Relaxed structures: Im-3m Cs(100) on P4/mmm MnPt(001)

2 cells of Cs(100) on 5 of MnPt(001), with [011] along [1-30]; the film is strained by +2.6% and +2.6% in the plane and −0.8% along its normal. The learned potential PET-MAD placed the film on the substrate, for up to three pairs of terminations. DFT then relaxed up to 6 Å on each side of the interface, with the rest of the substrate held and the rest of the film rigid, and the same atoms of each slab alone.

The strained slab of Im-3m Cs(100) alone (Cs8), relaxed in r2SCAN+rVV10:
8
Lattice="3.9959 7.9918 0 -7.9918 3.9959 0 0 0 22.4" pbc="T T F"
Cs 0.142 3.98 6.643
Cs -1.839 9.973 6.656
Cs -3.914 5.99 9.691
Cs 2.079 7.99 9.68
Cs 0.059 3.987 12.705
Cs -1.939 9.98 12.705
Cs -3.936 5.989 15.757
Cs 2.058 7.987 15.757

The interface (Cs8Mn40Pt40), relaxed in r2SCAN+rVV10:
88
Lattice="3.9959 7.9918 0 -7.9918 3.9959 0 0 0 38.4" pbc="T T F"
Pt -3.996 1.998 7.45
Pt 0 1.998 7.45
Pt -5.994 3.996 7.45
Pt -1.998 3.996 7.45
Pt 1.998 3.996 7.45
Pt -3.996 5.994 7.45
Pt 0 5.994 7.45
Pt -1.998 7.992 7.45
Pt 1.998 7.992 7.45
Pt -3.996 9.99 7.45
Mn 0 0 9.275
Mn -1.998 1.998 9.275
Mn -3.996 3.996 9.275
Mn 0 3.996 9.275
Mn -5.994 5.994 9.275
Mn -1.998 5.994 9.275
Mn 1.998 5.994 9.275
Mn -3.996 7.992 9.275
Mn 0 7.992 9.275
Mn -1.998 9.99 9.275
Pt -3.996 1.998 11.099
Pt 0 1.998 11.099
Pt -5.994 3.996 11.099
Pt -1.998 3.996 11.099
Pt 1.998 3.996 11.099
Pt -3.996 5.994 11.099
Pt 0 5.994 11.099
Pt -1.998 7.992 11.099
Pt 1.998 7.992 11.099
Pt -3.996 9.99 11.099
Mn 0 0 12.924
Mn -1.998 1.998 12.924
Mn -3.996 3.996 12.924
Mn 0 3.996 12.924
Mn -5.994 5.994 12.924
Mn -1.998 5.994 12.924
Mn 1.998 5.994 12.924
Mn -3.996 7.992 12.924
Mn 0 7.992 12.924
Mn -1.998 9.99 12.924
Pt -3.996 1.998 14.748
Pt 0 1.998 14.748
Pt -5.994 3.996 14.748
Pt -1.998 3.996 14.748
Pt 1.998 3.996 14.748
Pt -3.996 5.994 14.748
Pt 0 5.994 14.748
Pt -1.998 7.992 14.748
Pt 1.998 7.992 14.748
Pt -3.996 9.99 14.748
Mn -0.006 0.002 16.568
Mn -1.998 1.998 16.571
Mn -3.99 3.994 16.568
Mn -0.002 3.99 16.568
Mn -5.996 5.997 16.565
Mn -2.002 5.992 16.565
Mn 2.002 5.996 16.565
Mn -3.996 7.992 16.567
Mn 0.002 7.998 16.568
Mn -1.996 9.986 16.565
Pt -3.991 1.995 18.424
Pt -0.005 2 18.424
Pt -5.994 3.996 18.391
Pt -2.001 3.991 18.424
Pt -3.992 5.997 18.413
Pt 0 5.994 18.39
Pt -5.991 7.988 18.412
Pt -2.001 7.996 18.412
Pt 2 7.997 18.424
Pt -4 9.987 18.413
Mn -7.969 4.001 20.218
Mn -4.018 3.992 20.218
Mn -0.005 4.019 20.216
Mn -5.98 5.977 20.192
Mn -1.98 6.008 20.19
Mn 1.981 5.979 20.191
Mn 0.004 7.969 20.218
Mn -2.013 10.006 20.192
Mn -1.998 1.998 20.279
Mn -3.996 7.992 20.268
Cs 1.12 2.744 23.548
Cs 2.711 6.868 23.547
Cs -2.727 5.152 23.55
Cs -1.108 9.293 23.553
Cs -6.006 4.046 27.906
Cs -0.012 6.043 27.906
Cs -2.009 2.052 30.959
Cs -4.007 8.046 30.959
